Relaxed structures: I4/mmm Ca4Sb2O(001) on P42/mnm SnO2(110)

2 cells of Ca4Sb2O(001) on 2 of SnO2(110), with [110] along [001]; the film is strained by +1.6% and −3.1% in the plane and +0.6% along its normal. The learned potential PET-MAD placed the film on the substrate, for up to three pairs of terminations. DFT then relaxed up to 6 Å on each side of the interface, with the rest of the substrate held and the rest of the film rigid, and the same atoms of each slab alone.

The interface (24 Ca, 54 O, 12 Sb and 24 Sn atoms), relaxed in r2SCAN+rVV10:
114
Lattice="6.4097 0 0 0 6.7203 0 0 0 57.6" pbc="T T F"
O 3.204 0 7.082
O 6.409 0 7.082
Sn 1.602 6.716 8.248
Sn 4.807 6.716 8.248
O 1.602 2.111 8.256
O 4.807 2.111 8.256
O 1.602 4.6 8.253
O 4.806 4.6 8.253
Sn 3.204 3.356 8.518
Sn 6.409 3.356 8.518
O 0.001 6.716 9.695
O 3.206 6.716 9.695
O -0.001 3.359 10.511
O 3.204 3.359 10.511
Sn 0 6.718 11.742
Sn 3.205 6.718 11.742
O 1.603 1.313 11.789
O 4.807 1.313 11.789
Sn 1.602 3.358 11.831
Sn 4.807 3.358 11.831
O 1.602 5.403 11.79
O 4.807 5.403 11.79
O 0 3.36 13.088
O 3.205 3.36 13.088
O 0 0 13.836
O 3.205 0 13.836
Sn 1.602 0 15.142
Sn 4.807 0 15.142
O 1.602 2.054 15.142
O 4.807 2.054 15.142
Sn 0 3.36 15.142
Sn 3.205 3.36 15.142
O 1.602 4.666 15.142
O 4.807 4.666 15.142
O 0 0 16.448
O 3.205 0 16.448
O 0 3.36 17.196
O 3.205 3.36 17.196
Sn 0 0 18.502
Sn 3.205 0 18.502
O 1.602 1.306 18.502
O 4.807 1.306 18.502
Sn 1.602 3.36 18.502
Sn 4.807 3.36 18.502
O 1.602 5.414 18.502
O 4.807 5.414 18.502
O 0 3.36 19.808
O 3.205 3.36 19.808
O 0 0 20.556
O 3.205 0 20.556
Sn 1.603 0.001 21.829
Sn 4.807 0.001 21.829
O 1.599 2.049 21.882
O 4.811 2.049 21.882
Sn 0 3.366 21.874
Sn 3.205 3.356 21.874
O 1.606 4.673 21.881
O 4.803 4.673 21.881
O 0 0.003 23.163
O 3.205 0.001 23.165
O 3.204 3.327 23.94
O 0 3.396 23.94
Sn 3.205 0.018 25.172
Sn 0 6.707 25.169
Sn 1.602 3.363 25.298
Sn 4.806 3.363 25.299
O 1.603 1.282 25.382
O 4.806 1.282 25.384
O 1.6 5.444 25.385
O 4.809 5.444 25.383
O 0 3.185 26.552
O 3.204 3.541 26.553
Ca 6.404 1.936 28.416
Ca 3.199 4.786 28.418
Sb 3.199 1.553 29.218
Sb 6.404 5.164 29.222
Ca 1.596 3.358 31.51
Ca 4.801 3.358 31.51
Ca 1.596 6.719 31.508
Ca 4.801 6.719 31.508
O 6.404 1.701 31.776
O 3.199 5.016 31.775
Sb 3.199 1.678 33.758
Sb 6.404 5.038 33.758
Ca 6.403 1.678 34.194
Ca 3.198 5.038 34.194
Ca 3.198 1.68 36.943
Ca 6.403 5.04 36.943
Sb 6.403 1.679 37.38
Sb 3.198 5.039 37.38
O 3.198 1.68 39.659
Ca 1.595 3.358 39.658
Ca 4.802 3.359 39.658
O 6.403 5.04 39.659
Ca 1.597 6.719 39.658
Ca 4.8 6.718 39.658
Sb 6.404 1.678 41.937
Sb 3.199 5.038 41.937
Ca 3.198 1.678 42.372
Ca 6.403 5.038 42.372
Ca 6.403 1.68 45.121
Ca 3.198 5.04 45.121
Sb 3.198 1.679 45.558
Sb 6.403 5.039 45.558
Ca 1.596 3.357 47.835
Ca 4.801 3.358 47.835
Ca 1.596 6.718 47.835
Ca 4.801 6.717 47.835
O 6.403 1.679 47.894
O 3.199 5.039 47.894
Sb 3.198 1.678 50.136
Sb 6.403 5.038 50.136
Ca 6.404 1.679 50.378
Ca 3.199 5.039 50.378

The strained slab of I4/mmm Ca4Sb2O(001) alone (24 Ca, 6 O and 12 Sb atoms), relaxed in r2SCAN+rVV10:
42
Lattice="6.4097 0 0 0 6.7203 0 0 0 34.56" pbc="T T F"
Ca 6.402 1.678 6.549
Ca 3.197 5.039 6.551
Sb 3.196 1.678 6.796
Sb 6.401 5.038 6.796
O 6.402 1.677 9.031
O 3.197 5.037 9.034
Ca 1.595 3.358 9.1
Ca 4.8 3.356 9.1
Ca 1.594 6.717 9.1
Ca 4.801 6.717 9.101
Sb 3.196 1.679 11.392
Sb 6.401 5.039 11.392
Ca 6.401 1.678 11.828
Ca 3.196 5.038 11.828
Ca 3.196 1.68 14.576
Ca 6.401 5.04 14.576
Sb 6.401 1.679 15.013
Sb 3.196 5.039 15.013
O 3.196 1.68 17.292
Ca 1.593 3.358 17.292
Ca 4.8 3.359 17.291
O 6.401 5.04 17.292
Ca 1.595 6.719 17.291
Ca 4.798 6.718 17.292
Sb 6.401 1.679 19.57
Sb 3.196 5.039 19.57
Ca 3.196 1.678 20.006
Ca 6.401 5.038 20.006
Ca 6.401 1.68 22.755
Ca 3.196 5.04 22.755
Sb 3.196 1.679 23.191
Sb 6.401 5.039 23.191
O 6.401 1.679 25.528
Ca 1.594 3.357 25.468
Ca 4.799 3.358 25.468
O 3.196 5.04 25.528
Ca 1.594 6.718 25.468
Ca 4.798 6.717 25.468
Sb 3.196 1.678 27.77
Sb 6.401 5.038 27.77
Ca 6.402 1.679 28.011
Ca 3.197 5.039 28.011
